Relaxed structures: amorphous C64Si25H6N5 at 2.289 g/cm³

A learned potential made each cell by melting and quenching, and DFT then relaxed it at 0 K.

A cell of the glass, at a fixed density (C67H7N5Si26), relaxed in r2SCAN+rVV10:
105
Lattice="10.5356 0 0 0 10.5356 0 0 0 10.5356" pbc="T T T"
C 3.609 2.149 0.028
C 7.487 5.569 0.12
Si 5.439 2.07 0.386
C 0.563 7.394 0.404
C 3.269 7.454 0.396
C 2.653 1.238 0.507
Si 6.129 10.393 0.502
C 6.648 4.445 0.594
C 8.791 5.811 0.632
Si 1.72 8.797 0.732
C 9.34 3.395 0.907
Si 9.277 7.569 0.922
Si 4.937 8.17 0.92
H 5.69 4.838 0.973
C 9.708 4.821 0.976
C 1.233 6.198 0.977
C 2.62 6.321 1.193
H 7.137 3.929 1.422
C 0.53 5.083 1.428
C 4.794 9.829 1.665
Si 8.096 10.237 1.786
Si 3.129 0.107 1.973
C 9.652 2.702 2.082
C 1.185 4.123 2.242
C 3.243 5.496 2.153
N 5.661 7.221 2.342
C 8.408 8.447 2.435
N 1.964 9.365 2.38
C 2.552 4.329 2.642
C 0.377 3.059 2.75
Si 5.819 2.132 2.766
Si 8.27 1.698 2.958
Si 4.406 6.412 3.285
Si 4.865 0.071 3.407
Si 7.072 7.49 3.397
C 3.151 3.357 3.532
C 0.946 2.268 3.745
C 4.624 3.222 3.887
C 0.356 7.446 3.926
Si 1.833 8.434 3.907
Si 9.513 8.618 3.948
C 2.288 2.42 4.103
H 0.381 1.463 4.199
N 7.154 4.679 4.333
C 7.909 5.85 4.261
C 3.45 7.587 4.497
Si 5.407 4.768 4.568
H 2.692 1.719 4.83
C 8.512 1.829 4.798
H 4.633 2.56 4.769
N 6.532 8.355 4.882
C 9.11 5.856 5.076
C 9.95 7.091 5.104
Si 4.806 8.841 5.118
Si 7.964 3.523 5.425
C 9.23 9.883 5.406
C 8.849 0.815 5.661
C 9.247 4.73 5.955
Si 2.862 6.716 6.142
Si 7.599 9.053 6.134
Si 0.555 9.336 6.085
C 4.979 4.687 6.4
C 10.464 7.441 6.519
C 3.758 5.2 6.749
C 7.035 3.444 7.011
C 4.463 8.812 7.015
C 10.024 4.311 7.126
C 1.081 6.498 7.107
C 6.878 10.288 7.269
C 5.851 4.022 7.371
C 0.78 4.967 7.444
C 3.684 7.797 7.448
N 8.1 7.861 7.41
Si 8.201 0.941 7.477
C 9.42 7.725 7.572
C 7.994 2.85 7.948
C 9.504 3.201 7.885
H 5.528 6.311 8.035
C 3.206 4.876 8.115
C 1.8 4.336 8.16
Si 5.382 9.894 8.202
Si 0.29 9.971 8.426
H 4.519 0.524 8.558
C 1.445 6.928 8.576
C 9.5 0.791 8.805
C 4.022 4.041 8.938
C 5.499 4.28 8.889
C 5.818 5.781 8.938
C 9.916 8.169 8.876
Si 3.221 6.878 9.049
C 9.986 2.304 9.079
C 1.855 3.187 9.081
Si 7.35 8.062 9.156
C 7.718 3.052 9.43
C 0.515 7.428 9.42
C 0.908 2.247 9.522
C 3.223 3.066 9.554
C 6.907 6.316 9.62
C 5.857 8.946 9.837
C 8.905 8.589 9.924
C 6.364 3.478 9.952
C 8.857 2.893 10.151
C 1.413 1.124 10.323
C 0.869 10.249 10.282
Si 9.416 10.327 10.421

A cell of the glass, at a fixed density (C66H6N4Si26), relaxed in r2SCAN+rVV10:
102
Lattice="10.4764 0 0 0 10.4764 0 0 0 10.4764" pbc="T T T"
C 8.651 2.663 0.032
C 7.022 0.063 0.147
C 3.012 5.321 0.142
H 10.149 9.484 0.058
C 2.932 6.763 0.235
C 8.977 5.503 0.345
C 2.622 9.578 0.332
C 2.584 0.506 0.382
H 9.135 6.526 0.692
C 2.377 2.909 0.84
C 2.234 4.403 0.989
N 9.182 3.158 1.13
C 1.976 7.385 1.09
C 1.855 1.338 1.243
C 1.861 8.808 1.213
C 9.255 4.571 1.322
H 5.928 8.026 1.251
C 7.011 8.093 1.496
C 1.466 5.128 1.922
C 1.222 6.526 1.909
Si 7.238 0.394 1.986
C 1.093 0.567 2.179
C 1.045 9.52 2.191
Si 9.152 1.913 2.507
C 7.211 9.126 2.6
Si 7.012 6.743 2.67
C 9.515 4.885 2.807
C 0.195 7.179 2.752
N 5.883 0.866 3.003
N 5.541 6.17 2.988
C 0.257 8.646 3.054
C 0.393 1.402 3.207
C 9.595 6.377 3.154
N 6.585 3.587 3.436
Si 0.89 4.307 3.435
H 4.448 9.099 3.448
C 1.371 2.514 3.651
Si 8.314 3.677 3.676
Si 5.782 9.697 3.701
C 8.416 6.842 3.922
Si 5.668 2.219 4.017
Si 5.686 4.933 4.086
Si 8.139 8.743 4.142
C 2.595 2.132 4.248
C 3.847 2.928 4.241
C 9.98 9.185 4.241
C 4.016 4.259 4.526
Si 0.084 0.377 4.746
C 1.714 5.256 4.763
C 3.069 5.239 5.068
Si 2.42 0.543 5.21
C 6.8 9.427 5.199
C 6.555 5.291 5.732
Si 8.303 6.083 5.701
C 6.297 1.962 5.761
Si 9.054 3.096 5.771
C 9.469 1.243 5.906
Si 0.905 6.404 5.898
C 3.603 6.321 5.961
Si 10.053 8.291 5.962
Si 5.352 6.575 6.336
C 3.669 10.409 6.315
Si 6.811 3.604 6.507
Si 7.764 0.921 6.588
C 2.555 7.125 6.557
Si 5.307 0.728 6.702
C 9.993 5.378 6.698
C 6.67 9.883 6.654
C 8.487 7.549 6.842
C 10.26 3.95 6.86
C 2.508 8.327 7.238
Si 6.802 8.17 7.34
C 3.473 9.441 7.4
Si 10.142 1.4 7.665
C 0.459 3.13 7.726
Si 0.782 8.693 7.899
Si 9.583 6.615 8.109
C 8.348 1.682 8.216
C 5.028 1.547 8.309
C 6.337 3.764 8.391
H 1.122 3.51 8.507
C 0.172 10.308 8.613
C 5.187 2.883 8.74
C 3.887 9.794 8.706
C 6.174 5.16 8.787
Si 8.136 3.44 8.939
C 4.165 0.707 9.026
C 7.16 6.071 9.076
C 4.935 5.703 9.19
C 6.479 7.474 9.187
C 8.549 5.45 9.339
C 5.019 7.066 9.403
C 4.193 3.446 9.614
C 3.99 4.83 9.745
C 3.48 8.984 9.843
C 9.887 10.221 9.776
Si 8.432 0.927 9.866
C 3.822 7.628 9.955
C 3.462 1.225 10.079
H 6.051 0.411 10.255
C 3.357 2.592 10.344
Si 7.478 8.683 10.292

A cell of the glass, at a fixed density (C67H6N6Si26), relaxed in r2SCAN+rVV10:
105
Lattice="10.5638 0 0 0 10.5638 0 0 0 10.5638" pbc="T T T"
C 3.685 8.941 0.041
C 3.744 6.333 0.195
C 2.93 7.622 0.237
C 7.564 0.485 0.273
C 9.039 1.061 0.298
Si 8.586 4.685 0.38
H 8.033 8.461 0.488
C 5.612 4.013 0.567
C 0.326 6.281 0.612
Si 10.058 9.958 0.582
C 6.488 2.722 0.933
C 3.481 5.277 1.059
H 4.023 9.207 1.062
H 2.499 7.642 1.248
C 8.787 8.665 1.228
C 9.097 2.151 1.298
C 7.992 3.135 1.309
C 4.476 4.281 1.373
Si 1.922 0.558 1.742
C 7.409 0.092 1.798
C 1.198 6.005 1.829
Si 9.462 7.032 1.803
N 0.71 9.853 1.842
N 8.481 5.606 1.928
C 2.422 5.386 1.984
C 10.165 2.427 2.198
C 8.253 9.605 2.233
C 6.157 2.155 2.29
C 0.935 1.976 2.434
H 4.207 0.665 2.524
C 4.507 3.847 2.715
C 6.885 0.998 2.751
Si 8.278 4.192 2.919
C 3.303 0.214 2.959
H 3.508 9.699 3.025
C 5.42 2.888 3.152
C 0.875 6.471 3.167
N 9.794 3.264 3.282
C 2.724 5.26 3.397
C 10.329 7.382 3.41
Si 0.141 9.221 3.39
C 8.885 9.732 3.464
C 1.307 2.47 3.719
C 3.783 4.483 3.771
C 1.754 5.982 4.131
C 7.177 0.819 4.164
C 3.103 0.82 4.287
C 0.176 3.191 4.265
N 7.455 4.204 4.425
C 8.263 10.518 4.446
C 2.41 1.985 4.539
N 1.03 9.672 4.836
Si 5.937 3.229 4.863
C 4.189 4.147 5.158
C 6.724 1.602 5.303
Si 9.789 7.288 5.282
Si 2.58 10.184 5.563
C 8.104 6.706 5.717
C 8.863 10.483 5.703
Si 1.013 5.896 5.799
C 6.857 7.021 5.779
C 3.683 8.81 5.845
C 5.53 6.97 5.945
C 4.588 7.981 5.891
Si 7.916 4.835 6.001
Si 10.323 9.464 6.044
Si 3.028 2.895 6.077
Si 0.14 3.739 6.117
Si 4.949 5.253 6.457
C 7.301 1.517 6.567
N 6.407 4.245 6.688
C 8.476 0.703 6.78
C 1.37 2.772 7.086
C 9.201 4.182 7.298
Si 1.727 0.882 7.419
C 0.125 10.418 7.647
Si 6.734 2.856 7.764
C 9.433 0.691 7.855
Si 1.789 6.161 7.941
Si 4.161 2.593 8.172
C 8.491 3.301 8.346
Si 3.793 5.042 8.433
Si 10.162 5.455 8.517
C 8.977 6.874 8.721
C 9.02 8.263 8.831
C 2.708 1.477 8.977
Si 1.217 2.783 9.03
C 7.624 6.438 9.045
C 6.811 7.582 9.087
C 7.669 8.759 9.145
Si 0.034 9.187 9.076
Si 9.525 1.94 9.158
H 6.67 1.891 9.493
C 5.487 7.52 9.534
C 7.273 5.242 9.744
Si 1.319 7.403 9.848
C 7.157 9.896 9.811
C 4.906 6.167 9.877
C 4.938 8.742 9.884
C 5.733 9.93 9.929
C 5.936 5.059 10.217
Si 3.302 0.384 10.374
C 5.203 0.592 10.372
C 10.292 5.075 10.35
C 6.429 1.515 10.516

A cell of the glass, at a fixed density (C65H5N5Si26), relaxed in r2SCAN+rVV10:
101
Lattice="10.4786 0 0 0 10.4786 0 0 0 10.4786" pbc="T T T"
Si 0.258 2.729 0.01
H 8.552 1.756 0.084
N 1.128 1.165 0.193
C 6.132 2.156 0.331
C 6.708 3.443 0.326
C 10.197 7.04 0.428
C 2.814 8.947 0.409
C 6.753 9.548 0.713
C 7.959 7.324 0.765
C 0.989 6.727 0.854
H 5.848 7.713 1.087
C 9.196 7.547 1.313
C 6.834 8.149 1.335
C 6.339 1.406 1.561
C 7.24 4.028 1.58
N 0.248 2.932 1.719
C 6.298 10.475 1.69
Si 1.171 1.427 1.934
Si 3.18 7.993 1.882
Si 4.993 5.676 1.988
Si 3.496 3.857 2.239
C 6.801 5.182 2.218
C 1.381 7.213 2.215
C 7.934 3.105 2.428
C 7.155 1.988 2.634
C 9.478 8.095 2.597
Si 3.412 1.618 2.871
C 6.92 8.421 2.886
C 0.403 8.111 2.967
Si 9.674 3.259 3.068
C 6.253 9.819 3.058
Si 4.06 9.829 3.192
C 0.363 0.653 3.416
C 8.384 8.489 3.406
C 7.195 5.666 3.535
C 2.257 4.299 3.594
Si 1.058 5.794 3.563
Si 5.782 7.071 3.789
C 7.289 1.41 3.927
C 9.73 4.925 3.912
C 10.293 1.737 4.094
C 6.923 0.119 4.157
Si 0.889 9.453 4.185
C 8.369 5.568 4.261
C 3.321 2.276 4.73
C 2.399 3.523 4.734
C 2.841 9.558 4.703
C 4.607 2.643 5.198
Si 8.618 8.672 5.245
C 4.609 7.598 5.349
C 3.263 8.357 5.549
C 7.383 10.086 5.469
C 5.722 2.892 5.649
Si 0.324 5.091 5.569
N 10.302 9.196 5.592
Si 2.662 0.731 5.723
Si 7.432 2.307 5.661
Si 0.588 1.915 5.76
C 1.512 3.638 5.914
Si 8.136 6.402 5.982
C 7.525 0.566 6.442
C 5.061 6.922 6.493
C 2.386 8.073 6.607
C 9.543 5.45 6.887
C 6.422 6.39 6.899
H 5.245 10.043 6.901
Si 0.595 8.776 7.104
Si 8.997 3.625 7.275
C 3.567 0.794 7.38
C 10.331 2.284 7.375
C 4.829 0.277 7.605
C 4.141 6.718 7.611
C 2.733 7.057 7.572
C 7.944 0.267 7.792
Si 1.557 3.05 7.852
Si 10.388 6.67 8.078
C 6.248 6.034 8.248
N 0.51 10.168 8.321
Si 9.617 0.895 8.354
C 2.981 1.646 8.409
C 1.747 6.522 8.405
C 5.655 0.642 8.709
C 4.859 6.174 8.651
C 7.011 0.063 8.822
C 8.349 3.343 9.025
Si 1.758 0.33 9.332
C 7.095 5.619 9.434
C 3.908 2.101 9.493
C 5.234 1.614 9.649
C 1.475 3.859 9.6
C 7.352 4.078 9.618
C 9.099 2.185 9.716
C 9.544 6.556 9.708
H 8.091 8.996 9.708
N 2.798 9.498 9.816
C 7.331 9.736 9.945
Si 1.897 5.696 10.019
C 8.171 6.551 9.999
H 6.372 5.749 10.244
Si 4.206 5.608 10.269
Si 3.172 3.518 10.421
